Relaxed structures: Fm-3m SrCl2(110) on F-43m GaAs(110)

2 cells of SrCl2(110) on 3 of GaAs(110), with [001] along [1-1-2]; the film is strained by −0.6% and −0.6% in the plane and +0.7% along its normal. The learned potential PET-MAD placed the film on the substrate, for up to three pairs of terminations. DFT then relaxed up to 6 Å on each side of the interface, with the rest of the substrate held and the rest of the film rigid, and the same atoms of each slab alone.

The interface (36 As, 32 Cl, 36 Ga and 16 Sr atoms), relaxed in r2SCAN+rVV10:
120
Lattice="3.9949 5.6497 0 -7.9899 5.6497 0 0 0 56" pbc="T T F"
As -0.008 1.229 6.594
As -4.003 6.878 6.594
As -0.008 6.878 6.594
Ga -2.005 2.421 7.263
Ga -6 8.071 7.263
Ga -2.005 8.071 7.263
Ga -0.001 0.015 8.747
Ga -3.996 5.665 8.747
Ga -0.001 5.665 8.747
As -5.995 4.246 8.847
As -2 4.246 8.847
As 1.995 4.246 8.847
As -0.001 1.387 10.813
Ga -1.998 2.811 10.845
As -3.996 7.037 10.813
As -0.001 7.037 10.813
Ga -5.993 8.46 10.845
Ga -1.998 8.46 10.845
Ga 0 0 12.827
As -5.992 4.237 12.827
As -1.998 4.237 12.827
As 1.998 4.237 12.827
Ga -3.995 5.65 12.827
Ga 0 5.65 12.827
As 0 1.412 14.824
Ga -1.998 2.825 14.824
Ga 1.997 2.825 14.824
As -3.995 7.062 14.824
As 0 7.062 14.824
Ga -1.998 8.475 14.824
Ga 0 0 16.821
As -5.992 4.237 16.821
As -1.998 4.237 16.821
As 1.998 4.237 16.821
Ga -3.995 5.65 16.821
Ga 0 5.65 16.821
As 0 1.412 18.819
Ga -1.998 2.825 18.819
Ga 1.997 2.825 18.819
As -3.995 7.062 18.819
As 0 7.062 18.819
Ga -1.998 8.475 18.819
Ga 0 0 20.816
As -5.992 4.237 20.816
As -1.998 4.237 20.816
As 1.998 4.237 20.816
Ga -3.995 5.65 20.816
Ga 0 5.65 20.816
As 0 1.412 22.814
Ga -1.998 2.825 22.814
Ga 1.997 2.825 22.814
As -3.995 7.062 22.814
As 0 7.062 22.814
Ga -1.998 8.475 22.814
Ga 0.003 0.005 24.814
As -2.006 4.221 24.812
As 2.005 4.221 24.838
Ga -4.007 5.646 24.801
Ga 0 5.627 24.778
As -2.008 9.867 24.838
As 0.01 1.406 26.818
Ga -1.984 2.828 26.836
As -4.025 7.082 26.816
As -0.006 7.084 26.752
Ga 1.967 2.868 26.905
Ga -2.008 8.471 26.872
Ga -0.033 5.264 28.314
Ga -3.968 5.226 28.36
Ga -3.988 11.125 28.676
As -1.988 4.021 28.973
As 1.971 4.136 29.026
As -1.995 9.714 28.989
Cl 0.22 1.073 30.678
Cl -1.018 5.681 31.855
Sr 1.902 5.684 32.004
Sr -1.819 8.427 32.029
Cl -2.984 2.79 32.172
Cl -4.661 8.776 32.209
Cl -0.707 1.424 34.335
Sr -1.891 4.342 34.343
Cl -5.06 4.543 34.271
Cl 1.046 4.433 34.533
Sr -5.759 7.387 34.508
Cl -2.776 7.156 34.561
Cl -2.777 3.098 36.916
Cl -6.772 5.923 36.916
Cl -0.788 5.91 36.915
Sr 2.213 5.915 36.915
Cl -4.782 8.735 36.915
Sr -1.782 8.74 36.915
Cl -0.788 1.673 39.395
Cl -4.782 4.498 39.395
Sr -1.782 4.503 39.394
Cl 1.218 4.51 39.395
Sr -5.777 7.328 39.394
Cl -2.777 7.335 39.395
Cl -2.777 3.098 41.874
Cl -6.772 5.923 41.874
Cl -0.788 5.91 41.874
Sr 2.213 5.915 41.873
Cl -4.782 8.735 41.874
Sr -1.782 8.74 41.873
Cl -0.788 1.673 44.353
Cl -4.782 4.498 44.353
Sr -1.782 4.503 44.353
Cl 1.218 4.51 44.353
Sr -5.777 7.328 44.353
Cl -2.777 7.335 44.353
Cl -2.797 3.081 46.791
Cl -6.792 5.906 46.791
Cl -0.779 5.934 46.79
Cl -4.774 8.759 46.79
Sr 2.209 5.919 46.943
Sr -1.786 8.744 46.943
Sr -1.786 4.505 49.077
Sr -5.781 7.33 49.077
Cl -0.762 1.711 49.383
Cl -4.757 4.536 49.383
Cl 1.19 4.474 49.378
Cl -2.805 7.299 49.378

The strained slab of Fm-3m SrCl2(110) alone (32 Cl and 16 Sr atoms), relaxed in r2SCAN+rVV10:
48
Lattice="3.9949 5.6497 0 -7.9899 5.6497 0 0 0 30.72" pbc="T T F"
Cl -2.805 3.068 6.609
Cl -6.799 5.894 6.611
Cl -0.766 5.949 6.61
Cl -4.761 8.775 6.608
Sr 2.209 5.923 6.92
Sr -1.786 8.748 6.92
Sr -1.781 4.508 9.049
Sr -5.777 7.332 9.05
Cl -0.774 1.698 9.203
Cl -4.768 4.522 9.202
Cl 1.205 4.496 9.202
Cl -2.791 7.321 9.201
Cl -2.778 3.099 11.644
Cl -6.773 5.924 11.644
Cl -0.789 5.912 11.644
Sr 2.212 5.917 11.643
Cl -4.784 8.737 11.644
Sr -1.783 8.742 11.643
Cl -0.789 1.675 14.123
Cl -4.784 4.499 14.123
Sr -1.783 4.504 14.123
Cl 1.217 4.512 14.123
Sr -5.778 7.329 14.123
Cl -2.778 7.337 14.123
Cl -2.778 3.099 16.603
Cl -6.773 5.924 16.603
Cl -0.789 5.912 16.602
Sr 2.212 5.917 16.602
Cl -4.784 8.737 16.602
Sr -1.783 8.742 16.602
Cl -0.789 1.675 19.082
Cl -4.784 4.499 19.082
Sr -1.783 4.504 19.081
Cl 1.217 4.512 19.082
Sr -5.778 7.329 19.081
Cl -2.778 7.337 19.082
Cl -2.799 3.083 21.52
Cl -6.794 5.908 21.52
Cl -0.78 5.936 21.519
Cl -4.775 8.761 21.519
Sr 2.207 5.921 21.672
Sr -1.788 8.746 21.672
Sr -1.788 4.507 23.805
Sr -5.783 7.332 23.805
Cl -0.764 1.712 24.112
Cl -4.759 4.537 24.112
Cl 1.188 4.475 24.107
Cl -2.806 7.3 24.107
